Relaxed structures: Fm-3m BaTe(100) on P-421m BaS3(100)

6 cells of BaTe(100) on 5 of BaS3(100), with [001] along [010]; the film is strained by −1.1% and −2.2% in the plane and +0.6% along its normal. The learned potential PET-MAD placed the film on the substrate, for up to three pairs of terminations. DFT then relaxed up to 6 Å on each side of the interface, with the rest of the substrate held and the rest of the film rigid, and the same atoms of each slab alone.

The interface (66 Ba, 90 S and 36 Te atoms), relaxed in r2SCAN+rVV10:
192
Lattice="0 6.8689 0 -20.819 0 0 0 0 53.76" pbc="T T F"
S -18.683 1.434 6.925
S -14.52 1.434 6.925
S -10.356 1.434 6.925
S -6.192 1.434 6.925
S -2.028 1.434 6.925
S -17.564 0.137 8.061
S -13.4 0.137 8.061
S -9.236 0.137 8.061
S -5.072 0.137 8.061
S -0.909 0.137 8.061
Ba -16.675 3.363 8.395
Ba -12.511 3.363 8.395
Ba -8.347 3.363 8.395
Ba -4.184 3.363 8.395
Ba -0.02 3.363 8.395
S -18.682 5.71 9.311
S -14.518 5.71 9.311
S -10.354 5.71 9.311
S -6.19 5.71 9.311
S -2.027 5.71 9.311
S -18.831 2.168 10.467
S -14.668 2.168 10.467
S -10.504 2.168 10.467
S -6.34 2.168 10.467
S -2.176 2.168 10.467
Ba -16.683 6.821 11.626
Ba -12.519 6.821 11.626
Ba -8.355 6.821 11.626
Ba -4.191 6.821 11.626
Ba -0.027 6.821 11.626
S -19.963 3.409 11.694
S -15.799 3.409 11.694
S -11.635 3.409 11.694
S -7.471 3.409 11.694
S -3.308 3.409 11.694
S -18.833 4.665 12.886
S -14.669 4.665 12.886
S -10.505 4.665 12.886
S -6.341 4.665 12.886
S -2.177 4.665 12.886
S -18.642 1.231 13.859
S -14.478 1.231 13.859
S -10.314 1.231 13.859
S -6.15 1.231 13.859
S -1.987 1.231 13.859
S -17.519 0 15.09
S -13.355 0 15.09
S -9.191 0 15.09
S -5.028 0 15.09
S -0.864 0 15.09
Ba -16.655 3.434 15.09
Ba -12.491 3.434 15.09
Ba -8.328 3.434 15.09
Ba -4.164 3.434 15.09
Ba 0 3.434 15.09
S -18.642 5.638 16.321
S -14.478 5.638 16.321
S -10.314 5.638 16.321
S -6.15 5.638 16.321
S -1.987 5.638 16.321
S -18.833 2.204 17.294
S -14.669 2.204 17.294
S -10.505 2.204 17.294
S -6.341 2.204 17.294
S -2.177 2.204 17.294
Ba -16.655 0 18.524
Ba -12.491 0 18.524
Ba -8.328 0 18.524
Ba -4.164 0 18.524
Ba 0 0 18.524
S -19.955 3.434 18.524
S -15.791 3.434 18.524
S -11.628 3.434 18.524
S -7.464 3.434 18.524
S -3.3 3.434 18.524
S -18.833 4.665 19.755
S -14.669 4.665 19.755
S -10.505 4.665 19.755
S -6.341 4.665 19.755
S -2.177 4.665 19.755
S -18.642 1.231 20.728
S -14.478 1.231 20.728
S -10.314 1.231 20.728
S -6.15 1.231 20.728
S -1.987 1.231 20.728
S -13.355 6.84 21.93
S -5.033 6.839 21.932
S -17.512 6.859 21.941
S -9.18 0.002 21.952
S -0.86 0.009 21.967
Ba -20.817 3.426 22.007
Ba -16.645 3.403 22.014
Ba -12.461 3.41 21.979
Ba -8.33 3.412 21.994
Ba -4.142 3.414 21.993
S -14.48 5.603 23.17
S -10.303 5.65 23.207
S -6.16 5.617 23.18
S -1.999 5.647 23.205
S -18.63 5.657 23.208
S -14.544 2.137 24.098
S -6.331 2.147 24.127
S -18.968 2.219 24.311
S -10.511 2.264 24.299
S -2.128 2.287 24.289
Ba -4.161 0.08 25.209
Ba -16.618 0.081 25.265
S -15.778 3.362 25.263
Ba -12.516 6.806 25.295
S -7.384 3.43 25.419
S -3.435 3.518 25.37
Ba -8.304 6.834 25.371
Ba -0.068 6.755 25.45
S -11.608 3.571 25.509
S -19.937 3.556 25.595
S -18.637 4.886 26.491
S -14.818 4.703 26.583
S -6.329 4.75 26.607
S -10.361 4.833 26.611
S -2.365 4.781 26.736
Ba -7.9 3.033 28.983
Ba -0.941 2.9 29.068
Te -14.748 6.441 29.129
Te -0.869 6.371 29.069
Te -7.911 6.509 29.117
Te -4.405 2.346 29.196
Ba -14.807 2.931 29.188
Te -18.271 2.461 29.274
Te -11.377 2.523 29.322
Ba -4.385 5.823 29.265
Ba -18.242 5.956 29.406
Ba -11.319 6.014 29.435
Te -7.855 2.828 32.628
Te -0.928 2.783 32.637
Ba -4.402 2.637 32.678
Ba -18.277 2.674 32.733
Ba -11.318 2.701 32.748
Te -14.806 2.809 32.71
Te -4.382 6.066 32.708
Ba -14.789 6.233 32.739
Ba -0.927 6.208 32.697
Ba -7.852 6.251 32.692
Te -18.27 6.104 32.787
Te -11.324 6.13 32.813
Te -18.269 2.737 36.241
Ba -14.799 2.737 36.241
Te -11.329 2.737 36.241
Ba -7.859 2.737 36.241
Te -4.39 2.737 36.241
Ba -0.92 2.737 36.241
Ba -18.269 6.171 36.241
Te -14.799 6.171 36.241
Ba -11.329 6.171 36.241
Te -7.859 6.171 36.241
Ba -4.39 6.171 36.241
Te -0.92 6.171 36.241
Ba -18.269 2.737 39.772
Te -14.799 2.737 39.772
Ba -11.329 2.737 39.772
Te -7.859 2.737 39.772
Ba -4.39 2.737 39.772
Te -0.92 2.737 39.772
Te -18.269 6.171 39.772
Ba -14.799 6.171 39.772
Te -11.329 6.171 39.772
Ba -7.859 6.171 39.772
Te -4.39 6.171 39.772
Ba -0.92 6.171 39.772
Te -18.265 2.742 43.284
Ba -14.796 2.74 43.306
Te -11.325 2.742 43.284
Ba -7.856 2.74 43.306
Te -4.385 2.742 43.284
Ba -0.916 2.74 43.306
Ba -18.266 6.174 43.306
Te -14.795 6.176 43.284
Ba -11.326 6.174 43.306
Te -7.855 6.176 43.284
Ba -4.386 6.174 43.306
Te -0.916 6.176 43.284
Ba -18.266 2.74 46.719
Ba -11.327 2.74 46.719
Ba -4.387 2.74 46.719
Ba -14.796 6.174 46.719
Ba -7.857 6.174 46.719
Ba -0.917 6.174 46.719
Te -14.794 2.742 46.802
Te -7.855 2.742 46.802
Te -0.915 2.742 46.802
Te -18.264 6.177 46.802
Te -11.325 6.177 46.802
Te -4.385 6.177 46.802

The strained slab of Fm-3m BaTe(100) alone (36 Ba and 36 Te atoms), relaxed in r2SCAN+rVV10:
72
Lattice="0 6.8689 0 -20.819 0 0 0 0 30.72" pbc="T T F"
Te -18.249 2.742 6.563
Ba -14.782 2.743 6.646
Te -11.309 2.744 6.564
Ba -7.841 2.743 6.646
Te -4.368 2.743 6.564
Ba -0.902 2.741 6.648
Ba -18.251 6.175 6.646
Te -14.779 6.178 6.564
Ba -11.311 6.177 6.646
Te -7.839 6.179 6.567
Ba -4.371 6.175 6.649
Te -0.899 6.177 6.57
Ba -18.254 2.741 10.059
Te -14.782 2.741 10.083
Ba -11.314 2.739 10.059
Te -7.842 2.742 10.084
Ba -4.374 2.741 10.06
Te -0.902 2.742 10.084
Te -18.252 6.176 10.083
Ba -14.784 6.173 10.06
Te -11.313 6.176 10.083
Ba -7.845 6.175 10.061
Te -4.373 6.176 10.085
Ba -0.904 6.174 10.065
Te -18.254 2.738 13.596
Ba -14.785 2.738 13.596
Te -11.315 2.738 13.596
Ba -7.845 2.738 13.596
Te -4.375 2.738 13.596
Ba -0.905 2.738 13.596
Ba -18.254 6.173 13.596
Te -14.785 6.173 13.596
Ba -11.315 6.173 13.596
Te -7.845 6.173 13.596
Ba -4.375 6.173 13.596
Te -0.905 6.173 13.596
Ba -18.254 2.738 17.128
Te -14.785 2.738 17.128
Ba -11.315 2.738 17.128
Te -7.845 2.738 17.128
Ba -4.375 2.738 17.128
Te -0.905 2.738 17.128
Te -18.254 6.173 17.128
Ba -14.785 6.173 17.128
Te -11.315 6.173 17.128
Ba -7.845 6.173 17.128
Te -4.375 6.173 17.128
Ba -0.905 6.173 17.128
Te -18.25 2.743 20.639
Te -11.311 2.743 20.639
Te -4.371 2.743 20.639
Te -14.78 6.178 20.639
Te -7.841 6.178 20.639
Te -0.901 6.178 20.639
Ba -14.781 2.741 20.661
Ba -7.842 2.741 20.661
Ba -0.902 2.741 20.661
Ba -18.251 6.176 20.661
Ba -11.312 6.176 20.661
Ba -4.372 6.176 20.661
Ba -18.252 2.742 24.074
Ba -11.312 2.742 24.074
Ba -4.372 2.742 24.074
Ba -14.782 6.176 24.074
Ba -7.842 6.176 24.074
Ba -0.903 6.176 24.074
Te -14.78 2.744 24.157
Te -7.84 2.744 24.157
Te -0.901 2.744 24.157
Te -18.25 6.178 24.157
Te -11.31 6.178 24.157
Te -4.37 6.178 24.157
